Relaxed crystal structures

ZnNiF4 (Cmmm), relaxed in r2SCAN+U:
{"group": "Cmmm", "cell": {"a": 6.62, "b": 6.63, "c": 3.1}, "sites": [["Ni", "2a", 0, 0, 0], ["Zn", "2c", 0.5, 0, 0.5], ["F", "4g", 0.3019, 0, 0], ["F", "4j", 0, 0.1952, 0.5]]}

CdNiF4 (P2/c), relaxed in r2SCAN+U:
{"group": "P2/c", "cell": {"a": 4.936, "b": 5.794, "c": 5.376, "beta": 93.75}, "sites": [["Cd", "2f", 0.5, 0.6802, 0.25], ["Ni", "2e", 0, 0.1468, 0.25], ["F", "4g", 0.2192, 0.0972, 0.9456], ["F", "4g", 0.2532, 0.3814, 0.3987]]}

CdNiF4 (P-421m), relaxed in r2SCAN+U:
{"group": "P-42_1m", "cell": {"a": 4.872, "c": 6.608}, "sites": [["Ni", "2c", 0, 0.5, 0.1141], ["Cd", "2c", 0, 0.5, 0.6322], ["F", "4e", 0.2949, 0.7949, 0.1056], ["F", "4e", 0.3157, 0.8157, 0.6487]]}

NiInF4 (Amm2), relaxed in r2SCAN+U:
{"group": "Amm2", "cell": {"a": 4.036, "b": 4.159, "c": 20.933}, "sites": [["In", "2a", 0, 0, 0], ["In", "2b", 0.5, 0, 0.6229], ["Ni", "2a", 0, 0, 0.2043], ["Ni", "2a", 0, 0, 0.8108], ["F", "2a", 0, 0, 0.5069], ["F", "2b", 0.5, 0, 0.0113], ["F", "2a", 0, 0, 0.1041], ["F", "2a", 0, 0, 0.9047], ["F", "2b", 0.5, 0, 0.1948], ["F", "2b", 0.5, 0, 0.8051], ["F", "2a", 0, 0, 0.2964], ["F", "2a", 0, 0, 0.7078]]}

CdNiF4 (P21/c), relaxed in r2SCAN+U:
{"group": "P2_1/c", "cell": {"a": 5.745, "b": 4.986, "c": 5.734, "beta": 109.35}, "sites": [["Ni", "2a", 0, 0, 0], ["Cd", "2d", 0.5, 0, 0.5], ["F", "4e", 0.8748, 0.296, 0.173], ["F", "4e", 0.3388, 0.3496, 0.6164]]}
